Relaxed structures from a DFT study of Si at the Σ9 (114)[1-10] symmetric tilt grain boundary in bcc W

They can include metastable forms and reference structures, such as a clean host or a free molecule. Learned potentials proposed many of the starting structures, and made any amorphous part.

A periodic cell (SiW135), relaxed in r2SCAN with the first 16 atoms held:
136
Lattice="8.9633 0 0 0 9.507 0 0 0 26.0919" pbc="T T T"
W 3.361 2.418 0.053
W 7.843 2.418 0.053
W 1.12 7.172 0.053
W 5.602 7.172 0.053
W 1.12 4.507 0.353
W 5.602 4.507 0.353
W 3.361 9.26 0.353
W 7.843 9.26 0.353
W 1.12 1.887 1.449
W 5.602 1.887 1.449
W 3.361 6.64 1.449
W 7.843 6.64 1.449
W 1.12 1.801 24.786
W 5.602 1.801 24.786
W 3.361 6.554 24.786
W 7.843 6.554 24.786
W 3.361 4.041 2.125
W 7.842 4.041 2.123
W 1.12 8.793 2.126
W 5.601 8.793 2.125
W 3.36 1.348 2.869
W 7.842 1.347 2.869
W 1.121 6.102 2.872
W 5.6 6.102 2.871
W 1.119 3.479 3.614
W 5.601 3.478 3.614
W 3.36 8.233 3.614
W 7.842 8.231 3.613
W 1.12 0.818 4.377
W 5.6 0.817 4.377
W 3.36 5.572 4.379
W 7.842 5.571 4.376
W 3.36 2.942 5.109
W 7.842 2.94 5.105
W 1.12 7.694 5.108
W 5.6 7.694 5.108
W 3.36 0.303 5.859
W 7.842 0.303 5.856
W 1.119 5.054 5.861
W 5.602 5.055 5.861
W 1.121 2.415 6.613
W 5.6 2.415 6.614
W 3.361 7.168 6.614
W 7.842 7.167 6.612
W 3.36 4.522 7.371
W 7.842 4.522 7.359
W 1.121 9.28 7.362
W 5.599 9.28 7.362
W 3.36 1.891 8.103
W 7.842 1.897 8.098
W 1.12 6.642 8.102
W 5.601 6.643 8.102
W 1.123 4.011 8.846
W 5.598 4.01 8.846
W 3.361 8.769 8.843
W 7.842 8.765 8.826
W 1.121 1.347 9.609
W 5.599 1.347 9.609
W 3.36 6.102 9.615
W 7.841 6.101 9.607
W 3.361 3.472 10.384
W 7.842 3.49 10.363
W 1.121 8.244 10.366
W 5.599 8.243 10.367
W 7.842 0.776 11.026
W 3.359 0.809 11.091
W 1.127 5.522 11.063
W 5.595 5.523 11.061
W 7.842 7.709 11.735
W 1.139 2.922 11.766
W 5.58 2.922 11.765
W 3.361 7.723 11.756
Si 3.361 2.386 13.104
W 7.843 2.352 13.097
W 1.124 7.101 13.104
W 5.598 7.101 13.104
W 3.359 5.019 13.228
W 1.211 0.311 13.389
W 5.516 0.307 13.393
W 7.844 5.025 13.372
W 1.136 2.864 14.465
W 5.587 2.863 14.465
W 3.362 7.634 14.491
W 7.843 7.662 14.473
W 3.361 0.739 15.102
W 1.122 5.476 15.136
W 5.601 5.476 15.136
W 7.843 0.737 15.154
W 3.362 3.409 15.845
W 7.843 3.423 15.889
W 1.122 8.175 15.889
W 5.602 8.175 15.889
W 1.122 1.286 16.632
W 5.602 1.285 16.632
W 3.362 6.035 16.632
W 7.843 6.038 16.622
W 1.123 3.943 17.388
W 5.599 3.942 17.388
W 3.361 8.692 17.399
W 7.843 8.696 17.401
W 3.362 1.818 18.118
W 7.843 1.823 18.12
W 1.122 6.569 18.122
W 5.601 6.569 18.122
W 3.361 4.451 18.859
W 7.843 4.456 18.87
W 1.121 9.211 18.873
W 5.601 9.212 18.873
W 1.121 2.344 19.628
W 5.6 2.344 19.628
W 3.361 7.094 19.63
W 7.842 7.095 19.627
W 3.361 0.231 20.377
W 7.842 0.234 20.378
W 1.119 4.984 20.377
W 5.603 4.984 20.376
W 3.361 2.862 21.113
W 7.842 2.861 21.114
W 1.119 7.615 21.114
W 5.602 7.616 21.114
W 1.121 0.74 21.857
W 5.601 0.739 21.857
W 3.361 5.493 21.853
W 7.842 5.493 21.855
W 1.119 3.401 22.625
W 5.603 3.4 22.625
W 3.361 8.154 22.626
W 7.843 8.153 22.624
W 3.36 1.266 23.39
W 7.842 1.266 23.392
W 1.121 6.02 23.391
W 5.6 6.02 23.391
W 3.361 3.974 24.063
W 7.843 3.974 24.062
W 1.122 8.727 24.064
W 5.602 8.728 24.064

A periodic cell (SiW136), relaxed in r2SCAN with the first 16 atoms held:
137
Lattice="8.9633 0 0 0 9.507 0 0 0 26.0919" pbc="T T T"
W 3.361 2.418 0.053
W 7.843 2.418 0.053
W 1.12 7.172 0.053
W 5.602 7.172 0.053
W 1.12 4.507 0.353
W 5.602 4.507 0.353
W 3.361 9.26 0.353
W 7.843 9.26 0.353
W 1.12 1.887 1.449
W 5.602 1.887 1.449
W 3.361 6.64 1.449
W 7.843 6.64 1.449
W 1.12 1.801 24.786
W 5.602 1.801 24.786
W 3.361 6.554 24.786
W 7.843 6.554 24.786
W 3.36 4.04 2.105
W 7.842 4.042 2.105
W 1.121 8.794 2.11
W 5.602 8.794 2.108
W 3.359 1.344 2.851
W 7.843 1.344 2.854
W 1.119 6.098 2.851
W 5.6 6.098 2.851
W 1.118 3.477 3.591
W 5.601 3.477 3.588
W 3.36 8.23 3.589
W 7.842 8.231 3.592
W 1.118 0.815 4.349
W 5.601 0.814 4.349
W 3.359 5.567 4.349
W 7.841 5.569 4.351
W 3.357 2.937 5.067
W 7.841 2.94 5.07
W 1.12 7.691 5.077
W 5.601 7.69 5.073
W 3.359 0.298 5.82
W 7.843 0.298 5.822
W 5.601 5.05 5.82
W 1.116 5.052 5.821
W 1.114 2.412 6.574
W 5.601 2.411 6.565
W 3.358 7.162 6.563
W 7.845 7.165 6.573
W 3.352 4.514 7.31
W 7.843 4.52 7.322
W 1.117 9.277 7.314
W 5.602 9.27 7.306
W 3.352 1.89 8.034
W 7.838 1.893 8.039
W 5.609 6.632 8.044
W 1.116 6.639 8.059
W 1.113 4.008 8.798
W 5.593 4.004 8.788
W 3.363 8.735 8.772
W 7.843 8.755 8.79
W 5.592 1.354 9.53
W 3.361 6.064 9.508
W 1.105 1.35 9.565
W 7.85 6.086 9.552
W 3.341 3.486 10.318
W 7.822 3.488 10.323
W 1.122 8.222 10.311
W 5.627 8.214 10.29
W 3.394 0.782 10.894
W 7.78 0.81 10.964
W 1.12 5.545 11.043
W 5.612 5.504 10.994
W 3.437 7.549 11.648
W 5.543 2.947 11.721
W 1.093 2.981 11.728
W 7.851 7.68 11.717
W 0.334 0.296 13.115
W 3.308 2.314 13.116
W 7.796 2.442 13.105
W 5.644 7.059 13.095
W 1.176 7.196 13.103
Si 2.795 9.371 13.101
W 3.368 4.985 13.41
W 7.875 5.086 13.441
W 5.652 0.199 13.456
W 1.096 2.903 14.526
W 5.56 2.895 14.506
W 7.864 7.639 14.52
W 3.435 7.548 14.58
W 1.132 5.489 15.16
W 5.614 5.471 15.207
W 3.389 0.754 15.326
W 7.79 0.769 15.25
W 3.35 3.421 15.944
W 7.836 3.429 15.938
W 1.13 8.187 15.934
W 5.627 8.166 15.95
W 1.111 1.293 16.693
W 5.599 1.298 16.706
W 3.369 6.013 16.707
W 7.853 6.036 16.682
W 1.119 3.949 17.444
W 5.601 3.941 17.445
W 3.367 8.679 17.468
W 7.849 8.691 17.453
W 3.358 1.826 18.199
W 7.842 1.83 18.194
W 1.124 6.574 18.161
W 5.612 6.567 18.178
W 3.359 4.456 18.926
W 7.847 4.461 18.917
W 1.122 9.213 18.922
W 5.606 9.208 18.925
W 1.117 2.347 19.672
W 5.605 2.347 19.676
W 3.362 7.095 19.675
W 7.848 7.099 19.67
W 3.363 0.234 20.421
W 7.845 0.234 20.42
W 1.119 4.987 20.415
W 5.604 4.987 20.414
W 1.123 7.616 21.149
W 3.361 2.866 21.157
W 7.842 2.868 21.156
W 5.604 7.618 21.151
W 1.121 0.742 21.886
W 5.604 0.741 21.886
W 3.363 5.495 21.887
W 7.845 5.495 21.884
W 1.121 3.404 22.653
W 5.603 3.404 22.654
W 3.362 8.158 22.652
W 7.844 8.157 22.651
W 3.361 1.266 23.414
W 7.843 1.266 23.411
W 1.121 6.022 23.408
W 5.602 6.02 23.41
W 3.362 3.979 24.086
W 7.844 3.981 24.086
W 1.122 8.731 24.082
W 5.604 8.73 24.082

A periodic cell (SiW135), relaxed in r2SCAN with the first 16 atoms held:
136
Lattice="8.9633 0 0 0 9.507 0 0 0 26.0919" pbc="T T T"
W 3.361 2.418 0.053
W 7.843 2.418 0.053
W 1.12 7.172 0.053
W 5.602 7.172 0.053
W 1.12 4.507 0.353
W 5.602 4.507 0.353
W 3.361 9.26 0.353
W 7.843 9.26 0.353
W 1.12 1.887 1.449
W 5.602 1.887 1.449
W 3.361 6.64 1.449
W 7.843 6.64 1.449
W 1.12 1.801 24.786
W 5.602 1.801 24.786
W 3.361 6.554 24.786
W 7.843 6.554 24.786
W 3.361 4.034 2.124
W 7.842 4.034 2.124
W 1.12 8.789 2.122
W 5.601 8.789 2.125
W 3.36 1.338 2.868
W 7.843 1.338 2.867
W 1.12 6.09 2.869
W 5.601 6.09 2.868
W 1.119 3.467 3.612
W 5.601 3.466 3.612
W 3.361 8.219 3.61
W 7.841 8.219 3.61
W 1.12 0.801 4.375
W 5.601 0.804 4.372
W 3.361 5.554 4.374
W 7.842 5.555 4.374
W 3.361 2.924 5.101
W 7.841 2.925 5.102
W 1.12 7.672 5.101
W 5.601 7.677 5.105
W 3.361 0.281 5.852
W 7.842 0.28 5.852
W 1.12 5.027 5.868
W 5.601 5.037 5.857
W 1.12 2.391 6.599
W 5.602 2.394 6.608
W 3.359 7.144 6.61
W 7.844 7.145 6.61
W 1.119 9.237 7.348
W 3.359 4.499 7.358
W 7.844 4.499 7.357
W 5.601 9.254 7.354
W 3.364 1.861 8.083
W 7.839 1.862 8.083
W 1.12 6.607 8.101
W 5.601 6.617 8.095
W 5.601 3.988 8.825
W 3.364 8.731 8.83
W 7.84 8.731 8.829
W 1.12 3.954 8.873
W 1.119 1.276 9.542
W 5.601 1.325 9.602
W 3.352 6.067 9.612
W 7.85 6.067 9.611
W 3.351 3.45 10.367
W 7.849 3.453 10.368
W 1.119 8.172 10.365
W 5.601 8.236 10.354
W 3.325 0.765 11.045
W 7.878 0.766 11.044
W 5.601 5.515 11.037
W 1.12 5.419 11.082
Si 1.121 2.679 11.667
W 5.602 2.933 11.731
W 3.365 7.673 11.74
W 7.838 7.675 11.741
W 3.333 2.44 13.056
W 7.874 2.439 13.056
W 1.12 7.073 13.098
W 5.602 7.145 13.085
W 1.121 0.254 13.315
W 5.604 0.33 13.416
W 3.419 5.087 13.486
W 7.786 5.086 13.485
W 1.122 2.945 14.392
W 5.604 2.916 14.477
W 3.356 7.678 14.488
W 7.85 7.677 14.489
W 3.36 0.779 15.106
W 7.847 0.779 15.106
W 1.122 5.512 15.164
W 5.604 5.527 15.163
W 3.361 3.455 15.895
W 7.847 3.455 15.895
W 1.122 8.214 15.893
W 5.603 8.22 15.89
W 1.122 1.326 16.601
W 5.604 1.32 16.629
W 3.362 6.077 16.652
W 7.845 6.078 16.652
W 1.121 3.967 17.381
W 5.603 3.97 17.4
W 3.36 8.735 17.398
W 7.846 8.735 17.399
W 3.359 1.847 18.115
W 7.848 1.847 18.115
W 1.122 6.602 18.13
W 5.603 6.602 18.13
W 3.36 4.484 18.881
W 7.846 4.484 18.882
W 1.121 9.237 18.874
W 5.603 9.24 18.873
W 1.12 2.364 19.626
W 5.602 2.367 19.631
W 3.362 7.123 19.636
W 7.842 7.123 19.636
W 3.362 0.255 20.381
W 7.842 0.255 20.382
W 1.121 5.005 20.376
W 5.602 5.007 20.381
W 3.362 2.88 21.114
W 7.843 2.88 21.114
W 1.12 7.635 21.117
W 5.602 7.635 21.117
W 1.121 0.756 21.858
W 5.603 0.756 21.858
W 3.362 5.509 21.861
W 7.843 5.51 21.861
W 1.121 3.412 22.628
W 5.603 3.412 22.628
W 3.361 8.168 22.63
W 7.843 8.167 22.629
W 3.36 1.277 23.393
W 7.843 1.276 23.393
W 1.12 6.03 23.39
W 5.602 6.029 23.39
W 3.361 3.979 24.065
W 7.844 3.98 24.065
W 1.121 8.733 24.066
W 5.602 8.733 24.065

A periodic cell (SiW135), relaxed in r2SCAN with the first 16 atoms held:
136
Lattice="8.9633 0 0 0 9.507 0 0 0 26.0919" pbc="T T T"
W 3.361 2.418 0.053
W 7.843 2.418 0.053
W 1.12 7.172 0.053
W 5.602 7.172 0.053
W 1.12 4.507 0.353
W 5.602 4.507 0.353
W 3.361 9.26 0.353
W 7.843 9.26 0.353
W 1.12 1.887 1.449
W 5.602 1.887 1.449
W 3.361 6.64 1.449
W 7.843 6.64 1.449
W 1.12 1.801 24.786
W 5.602 1.801 24.786
W 3.361 6.554 24.786
W 7.843 6.554 24.786
W 3.36 4.042 2.124
W 7.841 4.042 2.123
W 1.12 8.796 2.121
W 5.6 8.796 2.12
W 3.359 1.353 2.867
W 7.841 1.351 2.866
W 1.119 6.105 2.865
W 5.601 6.105 2.864
W 1.117 3.486 3.604
W 5.602 3.486 3.604
W 3.36 8.238 3.609
W 7.842 8.238 3.605
W 1.12 0.826 4.367
W 5.6 0.826 4.366
W 3.36 5.578 4.369
W 7.842 5.579 4.372
W 3.36 2.948 5.111
W 7.841 2.951 5.101
W 1.119 7.703 5.099
W 5.601 7.703 5.099
W 3.36 0.311 5.844
W 7.841 0.314 5.848
W 1.121 5.069 5.847
W 5.599 5.07 5.847
W 1.124 2.434 6.585
W 5.596 2.434 6.586
W 3.36 7.18 6.603
W 7.842 7.179 6.599
W 3.36 4.544 7.349
W 7.841 4.536 7.35
W 1.12 9.291 7.34
W 5.6 9.292 7.34
W 3.36 1.9 8.108
W 7.84 1.905 8.083
W 1.121 6.661 8.092
W 5.598 6.66 8.092
W 1.118 4.032 8.819
W 5.602 4.032 8.819
W 3.36 8.786 8.824
W 7.841 8.771 8.819
W 1.094 1.377 9.547
W 5.622 1.376 9.551
W 3.36 6.122 9.609
W 7.842 6.129 9.597
W 3.36 3.478 10.348
W 7.842 3.513 10.366
W 1.131 8.284 10.352
W 5.59 8.281 10.352
Si 3.348 0.793 10.95
W 7.841 0.784 11.019
W 1.128 5.528 11.031
W 5.591 5.53 11.031
W 1.117 2.922 11.712
W 5.606 2.926 11.714
W 3.36 7.744 11.746
W 7.842 7.712 11.742
W 3.362 2.25 13.055
W 7.844 2.348 13.094
W 1.13 7.097 13.09
W 5.593 7.099 13.09
W 3.364 4.946 13.358
W 7.844 4.999 13.428
W 1.048 0.23 13.497
W 5.679 0.232 13.5
W 1.14 2.845 14.474
W 5.587 2.846 14.475
W 3.363 7.614 14.49
W 7.844 7.595 14.496
W 1.132 5.453 15.149
W 5.593 5.453 15.148
W 3.364 0.7 15.168
W 7.845 0.708 15.167
W 3.363 3.389 15.895
W 7.845 3.398 15.899
W 1.126 8.148 15.913
W 5.601 8.147 15.913
W 3.363 6.012 16.646
W 7.845 6.014 16.647
W 1.123 1.268 16.656
W 5.603 1.268 16.656
W 1.123 3.921 17.404
W 5.603 3.921 17.404
W 3.362 8.676 17.413
W 7.844 8.674 17.415
W 3.363 1.799 18.137
W 7.845 1.8 18.139
W 1.123 6.551 18.137
W 5.603 6.551 18.137
W 3.362 4.439 18.884
W 7.844 4.439 18.885
W 1.121 9.194 18.891
W 5.603 9.194 18.891
W 1.121 2.33 19.643
W 5.603 2.33 19.643
W 3.362 7.08 19.643
W 7.843 7.08 19.642
W 3.362 0.219 20.39
W 7.843 0.22 20.391
W 1.121 4.972 20.389
W 5.603 4.972 20.388
W 3.362 2.852 21.124
W 7.843 2.852 21.125
W 1.121 7.604 21.126
W 5.603 7.604 21.126
W 1.121 0.731 21.866
W 5.603 0.731 21.866
W 3.362 5.485 21.865
W 7.844 5.484 21.865
W 1.121 3.394 22.632
W 5.603 3.394 22.633
W 3.362 8.148 22.633
W 7.843 8.147 22.633
W 3.361 1.262 23.397
W 7.843 1.261 23.397
W 1.12 6.014 23.398
W 5.602 6.014 23.398
W 3.362 3.972 24.069
W 7.843 3.973 24.07
W 1.121 8.726 24.069
W 5.603 8.725 24.069

A periodic cell (SiW135), relaxed in r2SCAN with the first 16 atoms held:
136
Lattice="8.9633 0 0 0 9.507 0 0 0 26.0919" pbc="T T T"
W 3.361 2.418 0.053
W 7.843 2.418 0.053
W 1.12 7.172 0.053
W 5.602 7.172 0.053
W 1.12 4.507 0.353
W 5.602 4.507 0.353
W 3.361 9.26 0.353
W 7.843 9.26 0.353
W 1.12 1.887 1.449
W 5.602 1.887 1.449
W 3.361 6.64 1.449
W 7.843 6.64 1.449
W 1.12 1.801 24.786
W 5.602 1.801 24.786
W 3.361 6.554 24.786
W 7.843 6.554 24.786
W 3.36 4.043 2.123
W 7.842 4.043 2.123
W 1.12 8.797 2.123
W 5.602 8.797 2.124
W 3.359 1.353 2.87
W 7.843 1.353 2.87
W 1.119 6.107 2.87
W 5.601 6.105 2.87
W 1.119 3.484 3.614
W 5.601 3.484 3.613
W 3.36 8.239 3.611
W 7.842 8.239 3.612
W 1.12 0.827 4.376
W 5.601 0.826 4.375
W 3.36 5.579 4.375
W 7.843 5.579 4.376
W 3.36 2.951 5.106
W 7.842 2.95 5.107
W 1.12 7.705 5.106
W 5.601 7.704 5.105
W 3.36 0.314 5.857
W 7.843 0.314 5.856
W 1.12 5.064 5.861
W 5.602 5.066 5.855
W 1.12 2.425 6.618
W 5.602 2.427 6.612
W 3.36 7.18 6.609
W 7.843 7.18 6.609
W 3.359 4.536 7.36
W 7.845 4.536 7.36
W 1.12 9.292 7.36
W 5.601 9.292 7.358
W 3.358 1.906 8.102
W 7.845 1.907 8.102
W 1.12 6.658 8.096
W 5.602 6.658 8.095
W 5.602 4.024 8.838
W 3.36 8.785 8.835
W 7.844 8.786 8.835
W 1.121 4.02 8.858
W 1.12 1.371 9.636
W 5.601 1.367 9.603
W 3.362 6.118 9.6
W 7.84 6.118 9.6
W 3.356 3.503 10.375
W 7.848 3.502 10.374
W 1.12 8.258 10.354
W 5.601 8.262 10.362
W 1.12 5.544 11.043
W 5.602 5.543 11.043
W 3.36 0.804 11.06
W 7.843 0.805 11.059
W 3.355 7.725 11.742
W 7.849 7.726 11.742
W 1.12 2.99 11.846
W 5.602 2.961 11.756
W 3.35 2.353 13.128
W 7.855 2.353 13.127
W 1.121 7.09 13.099
W 5.602 7.125 13.092
W 1.123 0.226 13.309
W 5.602 0.291 13.374
W 3.397 5.045 13.383
W 7.809 5.044 13.384
Si 1.12 2.749 14.545
W 5.603 2.876 14.492
W 3.37 7.631 14.487
W 7.835 7.631 14.487
W 1.121 5.449 15.122
W 3.328 0.722 15.157
W 7.877 0.723 15.157
W 5.602 5.481 15.152
W 3.361 3.403 15.883
W 7.844 3.403 15.882
W 1.121 8.129 15.895
W 5.603 8.181 15.896
W 5.603 1.272 16.64
W 3.362 6.02 16.627
W 7.844 6.02 16.628
W 1.121 1.245 16.671
W 1.121 3.908 17.335
W 5.602 3.929 17.402
W 3.364 8.676 17.406
W 7.841 8.676 17.405
W 3.363 1.805 18.128
W 7.843 1.805 18.129
W 1.121 6.551 18.125
W 5.603 6.556 18.124
W 3.36 4.443 18.875
W 7.844 4.443 18.875
W 1.121 9.186 18.879
W 5.603 9.198 18.878
W 1.12 2.329 19.637
W 5.602 2.333 19.629
W 3.36 7.083 19.631
W 7.845 7.083 19.63
W 3.362 0.219 20.382
W 7.842 0.218 20.381
W 1.121 4.965 20.36
W 5.602 4.974 20.375
W 3.362 2.854 21.115
W 7.843 2.853 21.115
W 1.12 7.602 21.119
W 5.602 7.604 21.116
W 1.121 0.731 21.854
W 5.603 0.733 21.859
W 3.36 5.483 21.858
W 7.844 5.483 21.858
W 1.12 3.393 22.625
W 5.602 3.394 22.624
W 3.361 8.147 22.628
W 7.843 8.147 22.627
W 3.36 1.261 23.393
W 7.843 1.26 23.393
W 1.12 6.013 23.385
W 5.602 6.013 23.391
W 3.363 3.97 24.063
W 7.843 3.97 24.063
W 1.121 8.726 24.066
W 5.603 8.724 24.063

A periodic cell (SiW136), relaxed in r2SCAN with the first 16 atoms held:
137
Lattice="8.9633 0 0 0 9.507 0 0 0 26.0919" pbc="T T T"
W 3.361 2.418 0.053
W 7.843 2.418 0.053
W 1.12 7.172 0.053
W 5.602 7.172 0.053
W 1.12 4.507 0.353
W 5.602 4.507 0.353
W 3.361 9.26 0.353
W 7.843 9.26 0.353
W 1.12 1.887 1.449
W 5.602 1.887 1.449
W 3.361 6.64 1.449
W 7.843 6.64 1.449
W 1.12 1.801 24.786
W 5.602 1.801 24.786
W 3.361 6.554 24.786
W 7.843 6.554 24.786
W 3.362 4.048 2.109
W 7.841 4.049 2.107
W 1.12 8.804 2.101
W 5.601 8.805 2.105
W 3.36 1.361 2.856
W 7.841 1.361 2.856
W 1.12 6.11 2.853
W 5.602 6.111 2.858
W 1.119 3.495 3.587
W 5.601 3.495 3.595
W 3.362 8.251 3.585
W 7.841 8.251 3.585
W 1.12 0.841 4.35
W 5.601 0.841 4.355
W 3.361 5.588 4.355
W 7.841 5.588 4.356
W 3.364 2.968 5.08
W 7.839 2.968 5.08
W 1.12 7.719 5.058
W 5.601 7.72 5.074
W 3.365 0.335 5.822
W 7.839 0.335 5.821
W 1.12 5.08 5.824
W 5.601 5.081 5.833
W 1.12 2.452 6.554
W 5.602 2.45 6.59
W 3.365 7.204 6.56
W 7.838 7.204 6.561
W 3.365 4.555 7.33
W 7.838 4.556 7.331
W 1.119 9.312 7.293
W 5.601 9.312 7.319
W 1.12 6.715 8.001
W 3.372 1.941 8.063
W 7.83 1.941 8.063
W 5.602 6.675 8.053
W 1.119 4.045 8.79
W 5.601 4.042 8.829
W 3.377 8.805 8.777
W 7.828 8.805 8.777
W 1.12 1.379 9.432
W 3.397 6.171 9.528
W 7.805 6.172 9.527
W 5.601 1.402 9.571
W 5.601 8.276 10.332
W 1.12 8.362 10.32
W 3.273 3.544 10.427
W 7.925 3.545 10.428
W 1.119 5.778 10.759
W 3.393 0.791 10.986
W 7.811 0.793 10.986
W 5.601 5.553 11.027
W 3.364 7.733 11.728
W 7.839 7.736 11.729
Si 1.123 1.813 11.843
W 5.602 2.966 11.758
W 1.12 4.183 12.565
W 3.355 2.319 13.099
W 7.853 2.319 13.1
W 1.12 6.989 13.096
W 5.601 7.122 13.093
W 5.604 0.248 13.452
W 3.513 4.96 13.53
W 7.688 4.961 13.524
W 1.121 0.053 13.651
W 5.605 2.811 14.531
W 3.372 7.563 14.509
W 7.835 7.563 14.51
W 1.123 2.72 14.577
W 3.375 0.661 15.192
W 7.833 0.661 15.194
W 1.123 5.415 15.234
W 5.603 5.441 15.217
W 5.603 8.118 15.939
W 3.375 3.351 15.958
W 7.834 3.351 15.958
W 1.123 8.082 15.953
W 1.123 1.199 16.719
W 5.604 1.224 16.689
W 3.367 5.978 16.684
W 7.84 5.978 16.683
W 1.122 3.872 17.44
W 5.604 3.882 17.448
W 3.365 8.63 17.443
W 7.841 8.63 17.443
W 3.366 1.759 18.173
W 7.841 1.759 18.174
W 1.121 6.514 18.181
W 5.603 6.521 18.177
W 3.36 4.405 18.919
W 7.845 4.405 18.92
W 1.121 9.156 18.922
W 5.603 9.161 18.919
W 1.121 2.297 19.676
W 5.603 2.3 19.672
W 3.362 7.052 19.67
W 7.843 7.051 19.67
W 3.363 0.191 20.413
W 7.843 0.19 20.413
W 1.121 4.946 20.411
W 5.602 4.947 20.414
W 3.361 2.829 21.149
W 7.844 2.829 21.149
W 1.121 7.58 21.154
W 5.602 7.582 21.152
W 1.121 0.711 21.885
W 5.603 0.714 21.884
W 3.362 5.466 21.884
W 7.844 5.466 21.884
W 1.121 3.381 22.649
W 5.603 3.382 22.647
W 3.362 8.134 22.648
W 7.843 8.133 22.648
W 3.361 1.248 23.41
W 7.843 1.248 23.411
W 1.12 6.001 23.409
W 5.602 6.001 23.411
W 3.362 3.967 24.08
W 7.844 3.968 24.081
W 1.121 8.722 24.082
W 5.603 8.722 24.082

A periodic cell (SiW135), relaxed in r2SCAN with the first 16 atoms held:
136
Lattice="8.9633 0 0 0 9.507 0 0 0 26.0919" pbc="T T T"
W 3.361 2.418 0.053
W 7.843 2.418 0.053
W 1.12 7.172 0.053
W 5.602 7.172 0.053
W 1.12 4.507 0.353
W 5.602 4.507 0.353
W 3.361 9.26 0.353
W 7.843 9.26 0.353
W 1.12 1.887 1.449
W 5.602 1.887 1.449
W 3.361 6.64 1.449
W 7.843 6.64 1.449
W 1.12 1.801 24.786
W 5.602 1.801 24.786
W 3.361 6.554 24.786
W 7.843 6.554 24.786
W 3.361 4.045 2.115
W 7.842 4.044 2.116
W 1.119 8.797 2.118
W 5.601 8.797 2.116
W 3.36 1.352 2.862
W 7.841 1.353 2.862
W 1.12 6.105 2.861
W 5.601 6.106 2.863
W 1.12 3.485 3.606
W 5.601 3.486 3.601
W 3.36 8.238 3.603
W 7.842 8.238 3.603
W 1.119 0.827 4.363
W 5.601 0.827 4.362
W 3.36 5.579 4.366
W 7.842 5.579 4.366
W 3.36 2.953 5.091
W 7.842 2.953 5.091
W 1.12 7.703 5.094
W 5.601 7.705 5.091
W 3.36 0.315 5.84
W 7.844 0.315 5.84
W 1.12 5.066 5.842
W 5.602 5.066 5.845
W 1.12 2.431 6.601
W 5.602 2.431 6.593
W 3.36 7.178 6.595
W 7.844 7.178 6.595
W 3.356 4.541 7.347
W 7.847 4.541 7.347
W 1.12 9.293 7.331
W 5.601 9.292 7.333
W 3.361 1.913 8.069
W 7.842 1.912 8.07
W 1.12 6.659 8.085
W 5.602 6.657 8.078
W 1.12 4.034 8.83
W 5.602 4.031 8.822
W 3.369 8.778 8.805
W 7.835 8.778 8.805
W 1.12 1.365 9.581
W 5.602 1.375 9.569
W 3.357 6.121 9.601
W 7.846 6.121 9.601
W 3.362 3.515 10.342
W 7.842 3.516 10.342
W 1.12 8.237 10.307
W 5.601 8.25 10.336
W 3.398 0.807 10.988
W 7.805 0.806 10.987
W 5.602 5.545 11.028
W 1.121 5.582 11.094
W 1.12 2.988 11.741
W 5.603 2.957 11.748
W 3.377 7.739 11.751
W 7.827 7.74 11.752
Si 1.121 0.388 12.425
W 3.353 2.314 13.111
W 7.852 2.312 13.112
W 5.602 7.08 13.099
W 1.12 7.215 13.13
W 5.601 0.212 13.398
W 3.332 4.99 13.365
W 7.87 4.989 13.364
W 1.121 2.824 14.511
W 5.603 2.863 14.479
W 3.377 7.607 14.517
W 7.828 7.605 14.518
W 1.121 5.451 15.108
W 3.372 0.703 15.207
W 7.833 0.702 15.209
W 5.602 5.452 15.167
W 3.357 3.39 15.916
W 7.849 3.39 15.915
W 5.603 8.127 15.925
W 1.12 8.161 15.92
W 5.602 1.253 16.632
W 3.357 6.006 16.646
W 7.848 6.006 16.646
W 1.121 1.257 16.686
W 1.12 3.921 17.411
W 5.602 3.92 17.408
W 3.364 8.674 17.429
W 7.841 8.674 17.43
W 5.603 6.546 18.148
W 1.121 6.55 18.135
W 3.361 1.802 18.157
W 7.844 1.803 18.157
W 3.36 4.439 18.893
W 7.845 4.439 18.893
W 1.12 9.19 18.905
W 5.602 9.192 18.895
W 1.12 2.329 19.649
W 5.602 2.328 19.642
W 3.361 7.079 19.645
W 7.842 7.078 19.645
W 3.361 0.219 20.399
W 7.843 0.218 20.399
W 1.12 4.97 20.392
W 5.602 4.971 20.391
W 3.364 2.852 21.131
W 7.84 2.852 21.131
W 1.12 7.599 21.131
W 5.602 7.603 21.13
W 1.121 0.731 21.871
W 5.602 0.73 21.87
W 3.363 5.484 21.869
W 7.842 5.484 21.869
W 1.121 3.395 22.636
W 5.602 3.392 22.633
W 3.361 8.146 22.635
W 7.842 8.146 22.634
W 3.361 1.26 23.403
W 7.841 1.26 23.403
W 1.121 6.014 23.397
W 5.602 6.013 23.398
W 3.361 3.973 24.072
W 7.845 3.972 24.072
W 1.121 8.725 24.071
W 5.603 8.725 24.072
